Relaxed structures from a DFT study of the aqueous cleavage of the Si-O bond of Si(CH3)3-OSi(OH)3 (a cluster model of a silylated oxide or low-k film) by NH2OH (by its O); 3 further explicit waters

They can include metastable forms and fragments. Learned potentials proposed many of the starting structures.

The reactants' complex (3 C, 21 H, 1 N, 8 O and 2 Si atoms, singlet), relaxed in B3LYP-D4 in a continuum of water:
35
pbc="F F F"
C 0.15 0.815 2.861
Si -0.827 -0.527 2.018
C -0.781 -2.124 2.975
C -2.579 0.021 1.695
O -0.067 -0.799 0.541
Si -0.372 -1.261 -0.99
O -1.69 -2.236 -0.928
O -0.611 0.064 -1.914
O 0.864 -2.138 -1.597
O 0.648 2.972 -0.44
N -0.639 2.458 -0.771
O 2.914 -0.467 -2.301
O 1.124 0.75 -3.927
O 2.262 0.861 0.058
H -0.282 1.038 3.851
H 0.137 1.742 2.266
H 1.2 0.514 3.008
H -1.324 -2.919 2.438
H 0.257 -2.461 3.13
H -1.252 -1.997 3.964
H -3.088 0.245 2.647
H -2.603 0.932 1.075
H -3.156 -0.763 1.178
H -2.049 -2.593 -1.753
H -0.643 0.981 -1.447
H 1.677 -1.644 -1.865
H 1.233 2.178 -0.318
H -1.215 2.526 0.075
H -1.034 3.129 -1.437
H 3.772 -0.724 -2.67
H 2.419 0 -3.023
H 0.422 0.478 -3.288
H 0.913 0.285 -4.751
H 2.618 0.438 -0.755
H 1.601 0.226 0.396

The products' complex (3 C, 21 H, 1 N, 8 O and 2 Si atoms, singlet), relaxed in B3LYP-D4 in a continuum of water:
35
pbc="F F F"
C 1.97 0.566 1.48
Si 0.22 0.521 2.092
C -0.054 -0.701 3.465
C -0.461 2.201 2.504
O 1.749 0.293 -3.204
Si 0.153 0.548 -2.988
O -0.183 1.347 -1.6
O -0.376 1.462 -4.242
O -0.627 -0.889 -3.026
O -0.635 -0.054 0.704
N -2.051 -0.253 0.773
O -2.94 -0.995 -1.741
O 2.921 -1.398 -1.442
O 0.422 -2.262 -0.695
H 2.626 0.98 2.264
H 2.33 -0.444 1.23
H 2.063 1.201 0.585
H 0.506 -0.386 4.361
H -1.118 -0.769 3.742
H 0.298 -1.705 3.177
H -1.534 2.155 2.75
H -0.325 2.901 1.663
H 0.066 2.612 3.382
H -0.313 0.827 -0.772
H -0.021 2.357 -4.354
H -1.541 -0.92 -2.616
H 2.225 -0.307 -2.569
H -2.223 -0.956 1.501
H -2.47 0.625 1.099
H -2.661 -0.715 -0.82
H -3.58 -0.326 -2.029
H 2.084 -1.795 -1.089
H 3.372 -2.124 -1.898
H 0.075 -1.549 -0.119
H 0.036 -2.048 -1.567
